Relaxed crystal structures

TmFe6Al6 (Immm), relaxed in r2SCAN:
{"group": "Immm", "cell": {"a": 4.955, "b": 8.559, "c": 8.594}, "sites": [["Tm", "2a", 0, 0, 0], ["Fe", "4h", 0, 0.2607, 0.5], ["Fe", "8k", 0.25, 0.25, 0.25], ["Al", "4g", 0, 0.337, 0], ["Al", "4i", 0, 0, 0.3463], ["Al", "4j", 0.5, 0, 0.1933]]}

TaFe6Ge6 (P6/mmm), relaxed in r2SCAN:
{"group": "P6/mmm", "cell": {"a": 5.011, "c": 8.119}, "sites": [["Ta", "1a", 0, 0, 0], ["Fe", "6i", 0.5, 0, 0.2493], ["Ge", "2c", "1/3", "2/3", 0], ["Ge", "2d", "1/3", "2/3", 0.5], ["Ge", "2e", 0, 0, 0.3317]]}

Fe6Si6H (P3), relaxed in r2SCAN:
{"group": "P3", "cell": {"a": 6.29, "c": 7.737}, "sites": [["Fe", "1a", 0, 0, 0.137], ["Fe", "1c", "2/3", "1/3", 0.4631], ["Fe", "1b", "1/3", "2/3", 0.8009], ["Fe", "3d", 0.3403, 0.4241, 0.2767], ["Fe", "3d", 0.0188, 0.7593, 0.6121], ["Fe", "3d", 0.6893, 0.0942, 0.9479], ["Si", "1a", 0, 0, 0.8393], ["Si", "1c", "2/3", "1/3", 0.1707], ["Si", "1b", "1/3", "2/3", 0.5098], ["Si", "3d", 0.9526, 0.2373, 0.3776], ["Si", "3d", 0.6206, 0.5673, 0.7061], ["Si", "3d", 0.294, 0.8967, 0.0368], ["H", "1a", 0, 0, 0.5379], ["H", "1c", "2/3", "1/3", 0.8702]]}

Fe6Si6H (P21), relaxed in r2SCAN:
{"group": "P2_1", "cell": {"a": 6.297, "b": 4.463, "c": 9.95, "beta": 108.53}, "sites": [["Fe", "2a", 0.7931, 0.1366, 0.3427], ["Fe", "2a", 0.4742, 0.138, 0.6778], ["Fe", "2a", 0.1291, 0.14, 0.0053], ["Fe", "2a", 0.1114, 0.852, 0.2528], ["Fe", "2a", 0.7765, 0.8608, 0.5861], ["Fe", "2a", 0.4454, 0.868, 0.9142], ["Si", "2a", 0.3664, 0.8459, 0.4842], ["Si", "2a", 0.0241, 0.8321, 0.8152], ["Si", "2a", 0.6941, 0.8571, 0.1407], ["Si", "2a", 0.4027, 0.1437, 0.2461], ["Si", "2a", 0.0658, 0.1639, 0.5765], ["Si", "2a", 0.7439, 0.1621, 0.9231], ["H", "2a", 0.7072, 0.4534, 0.2514]]}

Ti6Fe6H (P4/mmm), relaxed in r2SCAN:
{"group": "P4/mmm", "cell": {"a": 4.245, "c": 9.148}, "sites": [["H", "1a", 0, 0, 0], ["Ti", "2f", 0, 0.5, 0], ["Ti", "4i", 0, 0.5, 0.3357], ["Fe", "2g", 0, 0, 0.1803], ["Fe", "2h", 0.5, 0.5, 0.1666], ["Fe", "1b", 0, 0, 0.5], ["Fe", "1d", 0.5, 0.5, 0.5]]}
